Relaxed structures from a DFT study of one Pd atom on free-standing monolayer 1H-MoS2 with O in place of both S atoms of one column

They can include metastable forms and reference structures, such as a clean host or a free molecule. Learned potentials proposed many of the starting structures, and made any amorphous part.

A slab (Mo27O2PdS52), relaxed in r2SCAN+rVV10:
82
Lattice="14.2758 8.2421 0 -14.2758 8.2421 0 0 0 17" pbc="T T F"
S -4.744 2.741 6.289
S -1.558 2.671 6.298
S 1.567 2.679 6.285
S 4.757 2.747 6.279
S -9.534 5.51 6.277
S -6.343 5.5 6.278
S -3.161 5.474 6.283
S 0.004 5.474 6.277
S 3.172 5.476 6.278
S 6.36 5.502 6.291
S -4.751 8.249 6.285
S -1.583 8.243 6.284
S 1.591 8.242 6.278
S 4.767 8.247 6.285
S 7.963 8.248 6.306
S -11.173 8.261 6.285
S -7.949 8.252 6.278
S -6.331 11 6.291
S -3.152 11.015 6.306
S 0.001 11.007 6.289
S 3.159 11.012 6.283
S 6.347 10.993 6.284
S 1.533 13.8 6.298
S 9.567 5.525 6.357
S 11.181 8.235 6.362
S -1.554 13.809 6.362
O 0.003 0.003 6.694
Mo 1.474 0.852 7.848
Mo -3.153 3.64 7.845
Mo 0.009 3.638 7.838
Mo 3.163 3.636 7.834
Mo -6.34 3.671 7.837
Mo 6.344 3.664 7.843
Mo -11.122 6.432 7.838
Mo -7.94 6.419 7.83
Mo -4.751 6.407 7.834
Mo -1.577 6.4 7.834
Mo 1.588 6.4 7.83
Mo 4.755 6.406 7.837
Mo -9.546 9.164 7.834
Mo -6.351 9.158 7.837
Mo -3.163 9.164 7.846
Mo 0.008 9.159 7.837
Mo 3.173 9.168 7.834
Mo 6.354 9.164 7.846
Mo 1.575 11.935 7.845
Mo 4.753 11.92 7.834
Mo -1.445 0.862 7.876
Mo 7.931 6.42 7.867
Mo 11.137 6.431 7.935
Mo 9.545 9.18 7.867
Mo -4.751 11.903 7.867
Mo -1.554 11.92 7.867
Mo 0.023 14.803 7.876
O 0.024 0.015 9.04
S -1.548 2.712 9.406
S 1.574 2.689 9.393
S 4.75 2.744 9.393
S -4.755 2.772 9.406
S -9.526 5.51 9.389
S -6.347 5.506 9.387
S -3.161 5.484 9.39
S 0.008 5.481 9.389
S 3.165 5.477 9.387
S 6.327 5.495 9.403
S -7.951 8.246 9.387
S -4.758 8.24 9.39
S -1.577 8.235 9.392
S 1.594 8.236 9.387
S 4.757 8.245 9.39
S -11.161 8.262 9.393
S 7.945 8.258 9.412
S -6.354 10.976 9.403
S -3.152 10.995 9.412
S 0.023 10.982 9.406
S 3.168 11.006 9.39
S 6.342 11.003 9.392
S 1.574 13.789 9.406
S 9.438 5.45 9.48
S 11.177 8.376 9.475
S -1.434 13.735 9.475
Pd 11.129 6.427 10.723

A slab (Mo27O2PdS52), relaxed in r2SCAN+rVV10:
82
Lattice="14.2758 8.2421 0 -14.2758 8.2421 0 0 0 17" pbc="T T F"
S -1.541 2.642 6.331
S -4.724 2.727 6.285
S 1.581 2.664 6.275
S -9.518 5.495 6.261
S -6.328 5.479 6.267
S -3.145 5.454 6.274
S 0.02 5.46 6.263
S 3.186 5.459 6.261
S 6.37 5.486 6.26
S -11.161 8.247 6.267
S -7.935 8.233 6.259
S -4.739 8.228 6.26
S -1.566 8.224 6.26
S 1.606 8.229 6.256
S 4.781 8.231 6.26
S 7.979 8.239 6.274
S 11.216 8.255 6.331
S -9.508 10.972 6.258
S -6.323 10.979 6.256
S -3.135 10.995 6.261
S 0.019 10.99 6.258
S 3.178 10.998 6.259
S 6.366 10.982 6.267
S -4.72 13.736 6.263
S -1.517 13.782 6.275
S 1.553 13.784 6.267
O -0.004 0.002 6.697
Mo -3.143 3.631 7.848
Mo 0.032 3.637 7.834
Mo 3.181 3.621 7.82
Mo -6.324 3.651 7.83
Mo -11.112 6.415 7.818
Mo -7.926 6.403 7.816
Mo -4.737 6.395 7.819
Mo -1.562 6.389 7.821
Mo 1.606 6.391 7.813
Mo 4.774 6.392 7.813
Mo 7.961 6.4 7.821
Mo -12.784 9.075 7.832
Mo -9.53 9.148 7.816
Mo -6.335 9.146 7.811
Mo 0.021 9.15 7.812
Mo 6.369 9.146 7.819
Mo 9.559 9.148 7.848
Mo -3.148 9.153 7.813
Mo 3.188 9.155 7.811
Mo -7.914 11.891 7.812
Mo -4.732 11.898 7.813
Mo -1.546 11.918 7.82
Mo 1.588 11.921 7.816
Mo 4.768 11.904 7.816
Mo -3.134 14.637 7.833
Mo 0.024 14.775 7.832
Mo -1.443 0.833 7.906
O -14.206 8.202 9.038
S -4.737 2.734 9.398
S 1.591 2.671 9.381
S -9.517 5.494 9.372
S -6.332 5.491 9.375
S -3.152 5.485 9.382
S 0.03 5.486 9.38
S 3.188 5.466 9.367
S 6.363 5.481 9.368
S -11.143 8.242 9.375
S -7.931 8.236 9.367
S -4.741 8.236 9.366
S -1.565 8.232 9.368
S 1.608 8.231 9.365
S 4.772 8.23 9.366
S 7.949 8.228 9.382
S -9.501 10.973 9.372
S -6.325 10.976 9.365
S -3.14 10.991 9.367
S 0.022 10.984 9.372
S 3.177 10.992 9.367
S 6.354 10.98 9.375
S -4.736 13.715 9.379
S -1.518 13.77 9.38
S 1.566 13.771 9.375
S -1.525 2.789 9.453
S 11.097 8.168 9.453
Pd -1.632 0.941 10.744

A slab (Mo27O2PdS52), relaxed in r2SCAN+rVV10:
82
Lattice="14.2758 8.2421 0 -14.2758 8.2421 0 0 0 17" pbc="T T F"
S -3.162 5.449 6.306
S 3.16 5.449 6.306
S -6.347 5.476 6.284
S 6.345 5.476 6.284
S -11.185 8.241 6.298
S -7.957 8.227 6.283
S -4.759 8.216 6.286
S -1.586 8.21 6.292
S 1.583 8.21 6.292
S 4.757 8.216 6.286
S 7.955 8.227 6.283
S 11.183 8.241 6.299
S -9.532 10.964 6.29
S -6.343 10.97 6.278
S -3.157 10.984 6.278
S -0.001 10.975 6.279
S 3.155 10.984 6.278
S 6.34 10.97 6.278
S 9.53 10.964 6.29
S -4.739 13.728 6.277
S 4.737 13.728 6.277
S -1.537 13.772 6.286
S 1.534 13.772 6.285
S -1.541 2.668 6.363
S 1.539 2.668 6.363
S -0.001 5.421 6.357
O -0.001 16.465 6.694
Mo -7.947 6.392 7.835
Mo -4.76 6.383 7.847
Mo 4.757 6.383 7.847
Mo 7.944 6.392 7.835
Mo -9.548 9.137 7.845
Mo -6.353 9.137 7.835
Mo -3.171 9.148 7.837
Mo -0.001 9.143 7.843
Mo 3.169 9.148 7.837
Mo 6.351 9.137 7.835
Mo 9.546 9.137 7.845
Mo -7.928 11.882 7.838
Mo -4.749 11.893 7.831
Mo -1.568 11.911 7.834
Mo 1.566 11.911 7.834
Mo 4.746 11.893 7.831
Mo 7.926 11.882 7.838
Mo -3.147 14.642 7.838
Mo 3.145 14.642 7.838
Mo -0.001 14.766 7.848
Mo -3.178 3.612 7.867
Mo -0.001 3.608 7.935
Mo 3.176 3.612 7.867
Mo -1.594 6.39 7.867
Mo 1.592 6.39 7.867
Mo -12.809 9.047 7.876
Mo 12.806 9.047 7.876
O -0.001 16.441 9.04
S -6.358 5.474 9.393
S -3.18 5.459 9.412
S 3.177 5.459 9.412
S 6.356 5.474 9.393
S -11.155 8.211 9.406
S -7.948 8.222 9.391
S -4.763 8.227 9.391
S -1.595 8.242 9.403
S 1.593 8.242 9.403
S 4.761 8.227 9.391
S 7.946 8.222 9.391
S 11.153 8.212 9.406
S -9.499 10.958 9.407
S -6.336 10.97 9.388
S -3.161 10.989 9.387
S -0.001 10.983 9.393
S 3.158 10.989 9.387
S 6.334 10.97 9.388
S 9.497 10.958 9.407
S -4.743 13.721 9.39
S 4.741 13.721 9.39
S -1.543 13.761 9.393
S 1.54 13.761 9.393
S -1.666 2.601 9.475
S 1.663 2.601 9.475
S -0.001 5.571 9.48
Pd -0.001 3.62 10.723
